Pd8Ga6SnGe (R3)

Pd8Ga6SnGe was derived from Pd4Ga3Ge (R3; itself a constructed crystal) by replacing 50% of the Ge by Sn in an ordered pattern.

Structure relaxed by r2SCAN in the program VASP. Relaxed separately: PBEsol (VASP) and the machine-learned potential MACE-MPA-0.

Computing times, on virtual CPUs of a shared Intel Xeon server
Method | k-points | One run
r2SCAN (VASP) | 6×6×6 | not given
r2SCAN (GPAW) | 6×6×6 | 7.8 min on 8 CPUs
PBEsol (VASP) | 6×6×6 | not given
MACE-MPA-0 | n/a | under 1 s on 1 CPU
One run is the wall time to compute the 16-atom cell from scratch, at fixed geometry with those k-points, plus any analysis of its bands, orbitals and charges, which differs between methods.

The density of states is a broadened average over interpolated bands, and can be 20% or more from the value at the Fermi level itself. The k-mesh alone can make changes of about 3% in the density of states, so its trend here is hardly resolved.

Formation energy (eV/atom): r2SCAN gives −0.587, PBEsol gives −0.637, MACE-MPA-0 gives −0.608
Volume per atom (Å³): r2SCAN gives 15.34, PBEsol gives 15.06, MACE-MPA-0 gives 15.68
Bulk modulus (GPa): MACE-MPA-0 gives 109
Density of states within 0.4 eV of E_F (states/eV per atom): r2SCAN gives 0.20, PBEsol gives 0.22

It has no band gap in r2SCAN.

At 0 K, MACE-MPA-0 finds no imaginary vibration at the zone centre.

The crystal is trigonal, R3 (No. 146, hexagonal axes), with a = 7.012 Å, c = 17.293 Å. Its sites are Ga 9b (0.4457, 0.0663, 0.2103), 9b (0.1086, 0.3999, 0.0440); Sn 3a (0, 0, 0.6482); Ge 3a (0, 0, 0.1487); Pd 3a (0, 0, 0.0009), 3a (0, 0, 0.4950), 9b (0.3989, 0.3092, 0.0965), 9b (0.2378, 0.2520, 0.2597).